Relaxed structures from a DFT study of interstitial O inside the layer in free-standing monolayer 2H-MoSe2

They can include metastable forms and reference structures, such as a clean host or a free molecule. Learned potentials proposed many of the starting structures, and made any amorphous part.

A slab (Mo36OSe72, charge +2, net moment 2 μB), relaxed in r2SCAN+rVV10:
109
Lattice="19.822 0 0 -9.911 17.1663 0 0 0 19" pbc="T T F"
Se 3.337 1.905 7.835
Se 6.616 1.909 7.837
Se 9.905 1.909 7.84
Se 13.184 1.904 7.842
Se 0.107 1.972 7.83
Se 16.415 1.969 7.833
Se -1.651 4.804 7.805
Se 1.665 4.8 7.837
Se 4.966 4.775 7.843
Se 8.26 4.768 7.84
Se 11.554 4.773 7.847
Se 14.854 4.797 7.842
Se -3.308 7.637 7.847
Se 0.004 7.639 7.847
Se 3.308 7.637 7.838
Se 6.606 7.63 7.839
Se 9.911 7.629 7.839
Se 13.211 7.635 7.838
Se -4.951 10.492 7.839
Se -1.651 10.491 7.84
Se 1.649 10.493 7.842
Se 4.951 10.484 7.838
Se 8.258 10.479 7.842
Se 11.566 10.483 7.834
Se -6.601 13.344 7.841
Se 3.299 13.345 7.847
Se 6.586 13.326 7.836
Se 9.93 13.325 7.833
Se -3.301 13.351 7.838
Se 0.001 13.352 7.841
Se 8.26 16.091 7.83
Se -8.23 16.197 7.799
Se -4.945 16.213 7.842
Se -1.65 16.209 7.841
Se 1.643 16.213 7.848
Se 4.927 16.197 7.806
Mo 6.617 0.006 9.5
Mo 9.902 0.006 9.504
O 18.173 0.955 9.499
Mo 1.731 2.907 9.499
Mo 4.973 2.86 9.5
Mo 8.259 2.861 9.502
Mo 11.547 2.86 9.505
Mo 14.792 2.905 9.506
Mo -1.649 2.974 9.502
Mo -3.289 5.724 9.505
Mo -0.013 5.725 9.503
Mo 3.312 5.738 9.501
Mo 6.616 5.727 9.501
Mo 9.903 5.727 9.502
Mo 13.207 5.738 9.504
Mo -1.652 8.589 9.503
Mo 1.661 8.589 9.503
Mo 4.955 8.584 9.502
Mo 8.259 8.574 9.5
Mo 11.563 8.584 9.5
Mo 14.857 8.589 9.502
Mo -3.3 11.447 9.5
Mo -0.003 11.447 9.503
Mo 3.304 11.434 9.503
Mo 6.598 11.431 9.5
Mo 9.92 11.43 9.497
Mo 13.214 11.434 9.498
Mo 8.26 14.216 9.498
Mo -8.251 14.317 9.496
Mo -4.951 14.303 9.498
Mo -1.652 14.302 9.502
Mo 1.648 14.304 9.504
Mo 4.947 14.318 9.503
Mo -9.812 17.112 9.497
Mo 6.514 17.111 9.501
Mo -6.612 17.153 9.497
Mo 3.31 17.154 9.505
Se 3.337 1.903 11.163
Se 6.615 1.908 11.165
Se 9.903 1.909 11.168
Se 13.184 1.904 11.169
Se 0.108 1.97 11.169
Se 16.418 1.967 11.173
Se -1.65 4.803 11.201
Se 1.666 4.798 11.165
Se 4.966 4.774 11.158
Se 8.259 4.768 11.163
Se 11.553 4.775 11.161
Se 14.854 4.798 11.168
Se -3.309 7.639 11.159
Se 0.004 7.639 11.159
Se 3.309 7.636 11.166
Se 6.607 7.63 11.163
Se 9.911 7.631 11.162
Se 13.209 7.637 11.166
Se -4.953 10.495 11.161
Se -1.652 10.493 11.164
Se 1.649 10.493 11.164
Se 4.954 10.484 11.165
Se 8.26 10.48 11.157
Se 11.565 10.485 11.162
Se -6.603 13.345 11.153
Se 3.3 13.345 11.159
Se 6.59 13.326 11.165
Se 9.931 13.326 11.161
Se -3.304 13.352 11.162
Se -0.001 13.352 11.165
Se 8.262 16.09 11.167
Se -8.229 16.195 11.195
Se -4.947 16.212 11.155
Se -1.653 16.209 11.163
Se 1.643 16.213 11.161
Se 4.929 16.197 11.2

A slab (Mo36OSe72, charge +1, net moment 1 μB), relaxed in r2SCAN+rVV10:
109
Lattice="19.822 0 0 -9.911 17.1663 0 0 0 19" pbc="T T F"
Se 3.339 1.907 7.834
Se 6.621 1.908 7.839
Se 9.904 1.908 7.847
Se 13.182 1.906 7.849
Se 0.105 1.97 7.828
Se 16.413 1.97 7.837
Se -1.654 4.807 7.813
Se 1.667 4.8 7.838
Se 4.965 4.775 7.844
Se 8.262 4.771 7.845
Se 14.85 4.797 7.85
Se 3.308 7.639 7.842
Se 6.609 7.629 7.844
Se 9.91 7.627 7.847
Se 13.21 7.635 7.848
Se -4.953 10.488 7.848
Se -1.651 10.492 7.85
Se 1.65 10.492 7.849
Se 4.949 10.482 7.843
Se 8.258 10.48 7.845
Se 11.568 10.479 7.841
Se -6.6 13.342 7.843
Se -3.299 13.348 7.845
Se -0.001 13.349 7.85
Se 6.587 13.323 7.839
Se 9.929 13.322 7.835
Se 8.259 16.092 7.827
Se -8.227 16.193 7.8
Se -4.944 16.209 7.843
Se -1.648 16.211 7.847
Se 4.922 16.195 7.813
Se 11.557 4.772 7.854
Se -3.307 7.636 7.855
Se 0.001 7.638 7.852
Se 3.296 13.346 7.852
Se 1.644 16.211 7.854
Mo 6.614 0.004 9.501
Mo 9.905 0.004 9.509
O 18.173 0.954 9.496
Mo 1.727 2.904 9.497
Mo 4.976 2.86 9.498
Mo 8.259 2.864 9.505
Mo 11.544 2.86 9.512
Mo 14.794 2.902 9.512
Mo -1.649 2.971 9.503
Mo -3.293 5.724 9.511
Mo -0.01 5.724 9.505
Mo 3.313 5.739 9.501
Mo 6.612 5.725 9.502
Mo 9.907 5.724 9.508
Mo 13.206 5.738 9.513
Mo -1.652 8.588 9.51
Mo 1.658 8.586 9.507
Mo 4.958 8.582 9.504
Mo 8.259 8.578 9.503
Mo 11.56 8.581 9.507
Mo 14.86 8.585 9.51
Mo -3.303 11.444 9.507
Mo -0.001 11.444 9.509
Mo 3.304 11.437 9.507
Mo 6.597 11.428 9.503
Mo 9.921 11.427 9.5
Mo 13.214 11.436 9.502
Mo 8.26 14.22 9.497
Mo -8.251 14.312 9.495
Mo -4.95 14.301 9.5
Mo -1.652 14.304 9.507
Mo 1.647 14.302 9.51
Mo 4.948 14.312 9.505
Mo -9.813 17.111 9.494
Mo 6.515 17.11 9.501
Mo -6.609 17.156 9.494
Mo 3.307 17.156 9.51
Se 3.338 1.904 11.158
Se 6.615 1.908 11.163
Se 9.899 1.908 11.17
Se 13.183 1.905 11.173
Se 0.108 1.966 11.167
Se 16.421 1.964 11.174
Se -1.649 4.802 11.2
Se 1.67 4.795 11.163
Se 4.964 4.772 11.156
Se 8.257 4.771 11.164
Se 11.553 4.773 11.168
Se 14.852 4.796 11.174
Se -3.306 7.637 11.166
Se 0.004 7.635 11.163
Se 3.31 7.635 11.165
Se 6.609 7.628 11.163
Se 9.908 7.629 11.165
Se 13.208 7.639 11.171
Se -4.957 10.493 11.165
Se -1.653 10.493 11.168
Se 1.652 10.49 11.167
Se 4.953 10.481 11.166
Se 8.26 10.482 11.158
Se 11.566 10.484 11.165
Se -6.604 13.347 11.155
Se 3.3 13.345 11.163
Se 6.593 13.324 11.164
Se 9.93 13.325 11.159
Se -3.304 13.352 11.164
Se -0.003 13.351 11.168
Se 8.264 16.092 11.166
Se -8.227 16.194 11.188
Se -4.949 16.211 11.154
Se -1.655 16.212 11.165
Se 1.644 16.211 11.166
Se 4.929 16.194 11.198

A slab (Mo36OSe72, charge +1, net moment 1 μB), relaxed in HSE06:
109
Lattice="19.6876 0 0 -9.8438 17.05 0 0 0 19" pbc="T T F"
Se 3.318 1.896 7.85
Se 13.089 1.896 7.848
Se 0.105 1.957 7.842
Se 16.302 1.957 7.841
Se -1.64 4.783 7.811
Se 1.658 4.77 7.85
Se 14.749 4.77 7.849
Se 6.544 13.232 7.849
Se 9.863 13.232 7.85
Se 8.204 15.984 7.842
Se -8.164 16.083 7.812
Se 4.884 16.082 7.811
Se 6.574 1.897 7.852
Se 9.832 1.897 7.851
Se 4.931 4.743 7.859
Se 8.203 4.741 7.857
Se 11.475 4.744 7.858
Se -3.284 7.593 7.856
Se 0.004 7.592 7.856
Se 3.288 7.59 7.852
Se 6.565 7.578 7.857
Se 9.842 7.579 7.857
Se 13.119 7.59 7.851
Se -4.92 10.423 7.854
Se -1.641 10.426 7.853
Se 1.639 10.423 7.854
Se 4.917 10.411 7.852
Se 8.204 10.411 7.859
Se 11.49 10.411 7.852
Se -6.554 13.255 7.857
Se -3.278 13.261 7.853
Se -0.004 13.261 7.853
Se 3.273 13.254 7.856
Se -4.91 16.102 7.857
Se -1.641 16.103 7.854
Se 1.629 16.102 7.856
Mo 6.57 0.006 9.507
Mo 9.837 0.006 9.506
O 18.047 0.949 9.489
Mo 4.943 2.841 9.507
Mo 8.203 2.845 9.508
Mo 11.464 2.842 9.506
Mo 1.715 2.887 9.502
Mo 14.692 2.887 9.5
Mo -1.641 2.961 9.496
Mo -3.27 5.691 9.502
Mo -0.011 5.691 9.502
Mo 3.29 5.705 9.507
Mo 6.567 5.688 9.51
Mo 9.84 5.688 9.509
Mo 13.117 5.704 9.506
Mo -1.64 8.536 9.505
Mo 1.647 8.532 9.507
Mo 4.924 8.526 9.509
Mo 8.203 8.522 9.51
Mo 11.483 8.526 9.509
Mo 14.76 8.532 9.506
Mo -3.28 11.37 9.507
Mo -0.001 11.37 9.506
Mo 3.281 11.361 9.506
Mo 6.551 11.352 9.507
Mo 9.856 11.352 9.507
Mo 13.126 11.361 9.507
Mo 8.203 14.125 9.502
Mo -8.193 14.217 9.503
Mo -4.915 14.207 9.506
Mo -1.64 14.209 9.507
Mo 1.634 14.206 9.505
Mo 4.912 14.217 9.502
Mo -9.743 16.993 9.496
Mo -6.563 17.04 9.503
Mo 3.282 17.04 9.501
Mo 6.462 16.994 9.495
Se 3.313 1.894 11.158
Se 6.573 1.896 11.163
Se 9.835 1.896 11.162
Se 13.094 1.894 11.156
Se 0.098 1.953 11.154
Se 16.308 1.953 11.153
Se 4.928 4.742 11.156
Se 8.204 4.74 11.162
Se 11.479 4.742 11.155
Se -1.641 4.777 11.188
Se 1.654 4.767 11.158
Se 14.752 4.767 11.157
Se -3.283 7.589 11.153
Se 0.002 7.589 11.153
Se 3.286 7.589 11.163
Se 6.564 7.579 11.162
Se 9.843 7.579 11.162
Se 13.121 7.589 11.162
Se -4.92 10.423 11.159
Se -1.64 10.425 11.159
Se 1.639 10.423 11.159
Se 4.917 10.414 11.163
Se 8.203 10.414 11.156
Se 11.49 10.413 11.163
Se 6.545 13.237 11.158
Se 9.862 13.237 11.158
Se -6.556 13.257 11.154
Se -3.278 13.262 11.16
Se -0.002 13.262 11.159
Se 3.275 13.257 11.153
Se 8.203 15.992 11.154
Se -8.17 16.086 11.189
Se -4.913 16.103 11.154
Se -1.64 16.103 11.159
Se 1.633 16.103 11.153
Se 4.889 16.086 11.188

A slab (Mo36OSe72, charge +2), relaxed in HSE06:
109
Lattice="19.6876 0 0 -9.8438 17.05 0 0 0 19" pbc="T T F"
Se 6.568 1.893 7.844
Se 9.838 1.892 7.842
Se 13.098 1.887 7.844
Se 0.117 1.962 7.816
Se 16.291 1.961 7.814
Se 8.204 4.731 7.847
Se 11.477 4.742 7.849
Se -1.641 4.754 7.813
Se 1.649 4.763 7.846
Se 14.757 4.765 7.848
Se 0.004 7.587 7.848
Se 3.283 7.584 7.843
Se 6.559 7.58 7.847
Se 9.848 7.58 7.847
Se 13.125 7.582 7.843
Se -4.913 10.423 7.845
Se -1.64 10.418 7.845
Se 1.634 10.423 7.845
Se 4.919 10.416 7.844
Se 11.49 10.415 7.843
Se 6.543 13.238 7.85
Se 9.865 13.24 7.846
Se -6.555 13.254 7.85
Se -3.281 13.261 7.845
Se 0.001 13.261 7.845
Se 8.204 15.968 7.815
Se -8.185 16.095 7.815
Se -1.64 16.094 7.845
Se 1.632 16.101 7.848
Se 4.908 16.092 7.812
Se 3.312 1.887 7.85
Se 4.932 4.74 7.851
Se -3.284 7.585 7.85
Se 8.203 10.409 7.85
Se 3.277 13.253 7.851
Se -4.912 16.102 7.852
Mo 6.576 0.003 9.502
Mo 9.833 0.003 9.5
O 18.047 0.947 9.498
Mo 4.939 2.84 9.502
Mo 8.204 2.834 9.501
Mo 11.47 2.84 9.499
Mo -1.64 2.925 9.499
Mo 1.711 2.882 9.501
Mo 14.697 2.882 9.499
Mo -3.26 5.688 9.501
Mo -0.019 5.688 9.498
Mo 3.288 5.698 9.501
Mo 6.572 5.688 9.502
Mo 9.836 5.688 9.501
Mo 13.119 5.697 9.5
Mo -1.64 8.528 9.5
Mo 1.65 8.534 9.5
Mo 4.916 8.529 9.501
Mo 8.204 8.514 9.501
Mo 11.492 8.528 9.501
Mo 14.759 8.533 9.501
Mo -3.273 11.37 9.501
Mo -0.006 11.37 9.5
Mo 3.279 11.355 9.501
Mo 6.554 11.353 9.502
Mo 9.854 11.353 9.5
Mo 13.13 11.354 9.5
Mo 8.204 14.128 9.501
Mo -8.188 14.223 9.499
Mo -4.918 14.206 9.501
Mo -1.64 14.2 9.501
Mo 1.639 14.206 9.5
Mo 4.908 14.223 9.502
Mo -9.771 17.008 9.5
Mo -6.567 17.03 9.504
Mo 3.288 17.03 9.497
Mo 6.49 17.008 9.499
Se 0.004 7.585 11.15
Se -6.557 13.253 11.15
Se 1.634 16.102 11.149
Se 3.309 1.887 11.157
Se 6.57 1.892 11.16
Se 9.841 1.893 11.158
Se 13.097 1.887 11.151
Se 0.116 1.961 11.184
Se 16.291 1.961 11.184
Se 4.931 4.742 11.152
Se 8.205 4.732 11.155
Se 11.477 4.74 11.151
Se -1.639 4.753 11.186
Se 1.65 4.765 11.152
Se 14.759 4.763 11.154
Se -3.283 7.586 11.151
Se 3.283 7.583 11.159
Se 6.559 7.58 11.155
Se 9.849 7.58 11.155
Se 13.125 7.583 11.158
Se -4.913 10.423 11.156
Se -1.64 10.418 11.156
Se 1.634 10.423 11.156
Se 4.917 10.415 11.159
Se 8.205 10.409 11.152
Se 11.489 10.416 11.158
Se 6.543 13.241 11.155
Se 9.865 13.238 11.153
Se -3.281 13.261 11.157
Se 0.002 13.261 11.156
Se 3.276 13.254 11.152
Se 8.202 15.97 11.185
Se -8.188 16.093 11.188
Se -4.912 16.101 11.153
Se -1.639 16.094 11.156
Se 4.907 16.095 11.186

A slab (Mo36OSe72, charge -1, net moment 1 μB), relaxed in r2SCAN+rVV10:
109
Lattice="19.822 0 0 -9.911 17.1663 0 0 0 19" pbc="T T F"
Se 3.331 1.903 7.844
Se 6.616 1.902 7.841
Se 9.904 1.902 7.841
Se 13.188 1.902 7.844
Se 0.106 1.968 7.801
Se 16.414 1.968 7.8
Se -1.651 4.799 7.818
Se 1.663 4.794 7.844
Se 4.96 4.77 7.845
Se 8.26 4.768 7.844
Se 11.559 4.77 7.845
Se 14.858 4.794 7.845
Se -3.302 7.643 7.843
Se 0 7.642 7.843
Se 3.304 7.638 7.841
Se 6.608 7.629 7.844
Se 9.911 7.629 7.844
Se 13.215 7.638 7.841
Se -4.951 10.493 7.842
Se -1.651 10.496 7.84
Se 1.648 10.493 7.842
Se 4.948 10.485 7.841
Se 8.26 10.485 7.845
Se 11.571 10.485 7.841
Se -6.595 13.345 7.843
Se -3.298 13.348 7.841
Se -0.004 13.348 7.841
Se 3.293 13.345 7.843
Se 6.591 13.329 7.844
Se 9.929 13.33 7.845
Se 8.26 16.09 7.8
Se -8.232 16.196 7.818
Se -4.945 16.205 7.844
Se -1.651 16.207 7.842
Se 1.642 16.205 7.843
Se 4.93 16.196 7.818
O 18.171 0.954 9.499
Mo 1.711 2.895 9.5
Mo 4.975 2.858 9.501
Mo 8.259 2.859 9.501
Mo 11.544 2.858 9.501
Mo 14.808 2.894 9.5
Mo -1.652 2.953 9.5
Mo -3.289 5.74 9.5
Mo -0.013 5.739 9.5
Mo 3.312 5.739 9.501
Mo 6.61 5.723 9.501
Mo 9.909 5.723 9.501
Mo 13.208 5.74 9.5
Mo -4.955 8.591 9.501
Mo -1.651 8.598 9.5
Mo 1.653 8.591 9.501
Mo 4.954 8.583 9.501
Mo 8.26 8.58 9.501
Mo 11.565 8.584 9.501
Mo -6.6 11.44 9.501
Mo -3.299 11.446 9.501
Mo -0.003 11.446 9.501
Mo 3.298 11.439 9.501
Mo 6.596 11.428 9.501
Mo 9.923 11.428 9.501
Mo 8.259 14.237 9.501
Mo -8.236 14.308 9.501
Mo -4.942 14.297 9.501
Mo -1.651 14.301 9.501
Mo 1.64 14.298 9.5
Mo 4.935 14.307 9.5
Mo -9.831 17.119 9.5
Mo -6.599 17.146 9.501
Mo 3.296 17.145 9.5
Mo 6.529 17.12 9.5
Mo -3.296 17.162 9.501
Mo -0.006 17.162 9.501
Se 3.331 1.903 11.157
Se 6.615 1.902 11.16
Se 9.904 1.902 11.16
Se 13.188 1.902 11.157
Se 0.105 1.968 11.2
Se 16.414 1.967 11.199
Se -1.651 4.799 11.182
Se 1.662 4.793 11.157
Se 4.96 4.77 11.156
Se 8.26 4.768 11.158
Se 11.56 4.77 11.156
Se 14.858 4.793 11.156
Se -3.302 7.642 11.158
Se 0 7.642 11.158
Se 3.304 7.638 11.16
Se 6.608 7.629 11.158
Se 9.911 7.629 11.158
Se 13.215 7.638 11.16
Se -4.95 10.493 11.159
Se -1.651 10.496 11.161
Se 1.648 10.493 11.159
Se 4.948 10.485 11.16
Se 8.26 10.485 11.157
Se 11.571 10.485 11.161
Se -6.595 13.345 11.159
Se -3.298 13.348 11.161
Se -0.004 13.348 11.161
Se 3.293 13.345 11.158
Se 6.591 13.33 11.157
Se 9.929 13.33 11.156
Se 8.26 16.091 11.2
Se -8.233 16.197 11.183
Se -4.945 16.205 11.158
Se -1.651 16.207 11.159
Se 1.642 16.205 11.158
Se 4.93 16.197 11.182

A slab (Mo36OSe72, charge -1, net moment 1 μB), relaxed in HSE06:
109
Lattice="19.6876 0 0 -9.8438 17.05 0 0 0 19" pbc="T T F"
Se 6.571 1.89 7.847
Se 9.836 1.89 7.847
Se 0.098 1.953 7.814
Se 16.308 1.953 7.815
Se -1.641 4.775 7.824
Se -3.281 7.593 7.85
Se 0 7.593 7.85
Se 3.282 7.587 7.848
Se 13.125 7.587 7.848
Se -4.917 10.423 7.848
Se -1.64 10.427 7.847
Se 1.637 10.423 7.849
Se 4.914 10.415 7.847
Se 11.493 10.414 7.847
Se -3.276 13.259 7.847
Se -0.004 13.259 7.847
Se 8.204 15.985 7.814
Se -8.173 16.084 7.823
Se -4.91 16.096 7.85
Se -1.64 16.098 7.848
Se 4.892 16.085 7.823
Se 3.307 1.89 7.85
Se 13.099 1.89 7.851
Se 4.925 4.738 7.852
Se 8.203 4.736 7.851
Se 11.482 4.738 7.853
Se 1.65 4.762 7.851
Se 14.757 4.762 7.851
Se 6.563 7.577 7.851
Se 9.844 7.577 7.851
Se 8.203 10.415 7.853
Se 6.546 13.24 7.851
Se 9.861 13.239 7.851
Se -6.551 13.255 7.85
Se 3.27 13.255 7.85
Se 1.63 16.096 7.85
O 18.047 0.947 9.5
Mo 4.941 2.838 9.5
Mo 8.203 2.839 9.5
Mo 11.466 2.838 9.5
Mo -1.641 2.942 9.5
Mo 1.701 2.877 9.5
Mo 14.706 2.877 9.5
Mo -3.268 5.705 9.5
Mo -0.013 5.705 9.5
Mo 3.288 5.702 9.5
Mo 6.565 5.684 9.5
Mo 9.842 5.684 9.5
Mo 13.119 5.702 9.5
Mo -4.923 8.534 9.5
Mo -1.64 8.542 9.5
Mo 1.642 8.534 9.5
Mo 4.92 8.526 9.5
Mo 8.203 8.522 9.5
Mo 11.486 8.526 9.5
Mo -6.556 11.362 9.5
Mo -3.278 11.37 9.5
Mo -0.003 11.37 9.5
Mo 3.276 11.362 9.5
Mo 6.55 11.351 9.5
Mo 9.857 11.351 9.5
Mo 8.204 14.14 9.5
Mo -8.182 14.21 9.5
Mo -4.909 14.202 9.5
Mo -1.64 14.205 9.5
Mo 1.629 14.202 9.5
Mo 4.901 14.21 9.5
Mo -9.76 16.999 9.5
Mo -6.553 17.028 9.5
Mo -3.274 17.047 9.5
Mo -0.007 17.047 9.5
Mo 3.273 17.029 9.5
Mo 6.48 17 9.5
Se 3.308 1.89 11.149
Se 13.099 1.89 11.15
Se 4.925 4.738 11.147
Se 8.203 4.736 11.149
Se 11.482 4.738 11.147
Se 1.65 4.762 11.149
Se 14.757 4.762 11.149
Se 6.563 7.577 11.149
Se 9.844 7.577 11.149
Se 8.203 10.415 11.147
Se 6.546 13.239 11.149
Se 9.861 13.239 11.149
Se -6.551 13.255 11.149
Se 3.27 13.255 11.15
Se -4.91 16.096 11.15
Se 6.571 1.89 11.152
Se 9.836 1.89 11.153
Se 0.099 1.953 11.186
Se 16.308 1.953 11.186
Se -1.64 4.775 11.177
Se -3.281 7.593 11.15
Se 0 7.593 11.15
Se 3.282 7.587 11.152
Se 13.125 7.587 11.152
Se -4.917 10.423 11.151
Se -1.64 10.427 11.153
Se 1.637 10.423 11.152
Se 4.915 10.414 11.153
Se 11.492 10.415 11.153
Se -3.276 13.259 11.153
Se -0.005 13.259 11.153
Se 8.204 15.985 11.186
Se -8.172 16.084 11.177
Se -1.64 16.098 11.151
Se 1.63 16.096 11.15
Se 4.892 16.084 11.177

A slab (Mo36OSe72, charge -2), relaxed in r2SCAN+rVV10:
109
Lattice="19.822 0 0 -9.911 17.1663 0 0 0 19" pbc="T T F"
Se 3.33 1.901 7.846
Se 6.615 1.902 7.843
Se 9.904 1.902 7.842
Se 13.189 1.903 7.845
Se 0.104 1.967 7.801
Se 16.414 1.966 7.8
Se -1.652 4.794 7.817
Se 1.66 4.793 7.846
Se 4.96 4.77 7.844
Se 8.259 4.769 7.845
Se 11.558 4.77 7.844
Se 14.856 4.792 7.844
Se -3.303 7.639 7.845
Se -0.001 7.64 7.844
Se 3.304 7.637 7.843
Se 6.608 7.628 7.845
Se 9.91 7.628 7.845
Se 13.215 7.637 7.843
Se -4.952 10.492 7.843
Se -1.652 10.496 7.842
Se 1.648 10.492 7.843
Se 4.948 10.486 7.842
Se 8.259 10.485 7.844
Se 11.57 10.486 7.843
Se -6.598 13.347 7.846
Se -3.298 13.348 7.842
Se -0.005 13.348 7.842
Se 3.294 13.346 7.845
Se 6.591 13.33 7.845
Se 9.927 13.329 7.844
Se 8.259 16.092 7.8
Se -8.237 16.198 7.817
Se -4.946 16.205 7.844
Se -1.651 16.208 7.843
Se 1.643 16.206 7.845
Se 4.932 16.199 7.814
O 18.168 0.952 9.5
Mo 1.713 2.895 9.5
Mo 4.973 2.862 9.5
Mo 8.261 2.859 9.5
Mo 11.544 2.861 9.5
Mo 14.808 2.896 9.5
Mo -1.653 2.95 9.5
Mo -3.288 5.731 9.5
Mo -0.019 5.735 9.5
Mo 3.314 5.736 9.5
Mo 6.608 5.722 9.5
Mo 9.91 5.721 9.5
Mo 13.205 5.736 9.5
Mo -4.956 8.591 9.5
Mo -1.65 8.598 9.5
Mo 1.65 8.591 9.5
Mo 4.955 8.584 9.5
Mo 8.259 8.582 9.5
Mo 11.565 8.583 9.5
Mo -6.6 11.439 9.5
Mo -3.302 11.444 9.5
Mo -0.001 11.444 9.5
Mo 3.297 11.44 9.5
Mo 6.598 11.427 9.5
Mo 9.919 11.428 9.5
Mo 8.261 14.236 9.5
Mo -8.243 14.313 9.5
Mo -4.941 14.298 9.5
Mo -1.652 14.303 9.5
Mo 1.64 14.297 9.5
Mo 4.936 14.315 9.5
Mo -9.833 17.12 9.5
Mo -6.605 17.143 9.5
Mo 3.303 17.143 9.5
Mo 6.525 17.119 9.5
Mo -3.297 17.16 9.5
Mo -0.006 17.162 9.5
Se 3.33 1.902 11.154
Se 6.614 1.902 11.157
Se 9.904 1.902 11.158
Se 13.189 1.903 11.154
Se 0.105 1.967 11.199
Se 16.413 1.967 11.2
Se -1.652 4.794 11.183
Se 1.661 4.793 11.154
Se 4.96 4.77 11.156
Se 8.259 4.769 11.155
Se 11.559 4.77 11.156
Se 14.856 4.792 11.156
Se -3.303 7.639 11.155
Se -0.001 7.64 11.156
Se 3.304 7.637 11.157
Se 6.608 7.628 11.155
Se 9.91 7.628 11.155
Se 13.215 7.636 11.158
Se -4.952 10.492 11.157
Se -1.652 10.496 11.159
Se 1.648 10.492 11.157
Se 4.948 10.486 11.158
Se 8.259 10.485 11.156
Se 11.57 10.486 11.157
Se -6.598 13.347 11.155
Se -3.298 13.348 11.159
Se -0.005 13.348 11.159
Se 3.294 13.347 11.155
Se 6.591 13.33 11.154
Se 9.927 13.329 11.156
Se 8.258 16.091 11.2
Se -8.236 16.198 11.183
Se -4.946 16.205 11.156
Se -1.651 16.208 11.157
Se 1.643 16.206 11.155
Se 4.932 16.199 11.185

A slab (Mo36OSe72, charge -2, net moment 2 μB), relaxed in r2SCAN+rVV10:
109
Lattice="19.822 0 0 -9.911 17.1663 0 0 0 19" pbc="T T F"
Se 3.329 1.901 7.847
Se 6.614 1.903 7.844
Se 9.906 1.902 7.844
Se 13.191 1.901 7.848
Se 0.107 1.967 7.804
Se 16.412 1.967 7.804
Se -1.651 4.795 7.82
Se 1.662 4.798 7.841
Se 4.959 4.772 7.844
Se 8.26 4.767 7.846
Se 11.56 4.772 7.844
Se 14.857 4.798 7.841
Se -3.302 7.642 7.844
Se -0.001 7.642 7.845
Se 3.304 7.638 7.843
Se 6.608 7.629 7.846
Se 9.911 7.628 7.846
Se 13.215 7.638 7.843
Se -4.952 10.494 7.843
Se -1.651 10.495 7.841
Se 1.649 10.494 7.843
Se 4.948 10.486 7.841
Se 8.26 10.484 7.844
Se 11.571 10.486 7.84
Se -6.597 13.345 7.845
Se -3.299 13.349 7.842
Se -0.004 13.348 7.843
Se 3.294 13.346 7.845
Se 6.59 13.328 7.847
Se 9.929 13.328 7.846
Se 8.259 16.083 7.796
Se -8.237 16.198 7.816
Se -4.947 16.206 7.843
Se -1.651 16.207 7.843
Se 1.643 16.205 7.843
Se 4.934 16.198 7.816
O 18.17 0.947 9.5
Mo 1.716 2.908 9.5
Mo 4.973 2.865 9.5
Mo 8.26 2.858 9.5
Mo 11.546 2.865 9.5
Mo 14.804 2.91 9.5
Mo -1.653 2.95 9.5
Mo -3.29 5.736 9.5
Mo -0.013 5.737 9.5
Mo 3.312 5.737 9.5
Mo 6.609 5.721 9.5
Mo 9.911 5.721 9.5
Mo 13.208 5.738 9.5
Mo -4.955 8.594 9.5
Mo -1.652 8.598 9.5
Mo 1.651 8.594 9.5
Mo 4.955 8.588 9.5
Mo 8.26 8.582 9.5
Mo 11.565 8.587 9.5
Mo -6.603 11.438 9.5
Mo -3.3 11.443 9.5
Mo -0.003 11.443 9.5
Mo 3.3 11.438 9.5
Mo 6.597 11.423 9.5
Mo 9.923 11.423 9.5
Mo 8.26 14.236 9.5
Mo -8.241 14.314 9.5
Mo -4.943 14.301 9.5
Mo -1.652 14.304 9.5
Mo 1.641 14.301 9.5
Mo 4.938 14.315 9.5
Mo -9.84 17.108 9.5
Mo -6.603 17.139 9.5
Mo 3.301 17.136 9.5
Mo 6.537 17.109 9.5
Mo -3.298 17.158 9.5
Mo -0.004 17.158 9.5
Se 3.329 1.901 11.153
Se 6.614 1.903 11.155
Se 9.906 1.902 11.156
Se 13.191 1.901 11.152
Se 0.107 1.967 11.196
Se 16.412 1.967 11.197
Se -1.651 4.795 11.18
Se 1.662 4.798 11.158
Se 4.959 4.772 11.156
Se 8.26 4.767 11.154
Se 11.56 4.772 11.156
Se 14.857 4.799 11.159
Se -3.302 7.642 11.155
Se -0.001 7.642 11.155
Se 3.304 7.638 11.156
Se 6.608 7.629 11.154
Se 9.911 7.628 11.154
Se 13.215 7.638 11.157
Se -4.952 10.494 11.157
Se -1.651 10.495 11.158
Se 1.649 10.494 11.157
Se 4.948 10.486 11.159
Se 8.26 10.484 11.155
Se 11.571 10.486 11.159
Se -6.597 13.346 11.155
Se -3.299 13.349 11.157
Se -0.004 13.348 11.157
Se 3.294 13.346 11.155
Se 6.591 13.328 11.153
Se 9.929 13.328 11.153
Se 8.259 16.083 11.204
Se -8.237 16.197 11.183
Se -4.947 16.205 11.156
Se -1.651 16.207 11.157
Se 1.643 16.205 11.157
Se 4.934 16.198 11.184
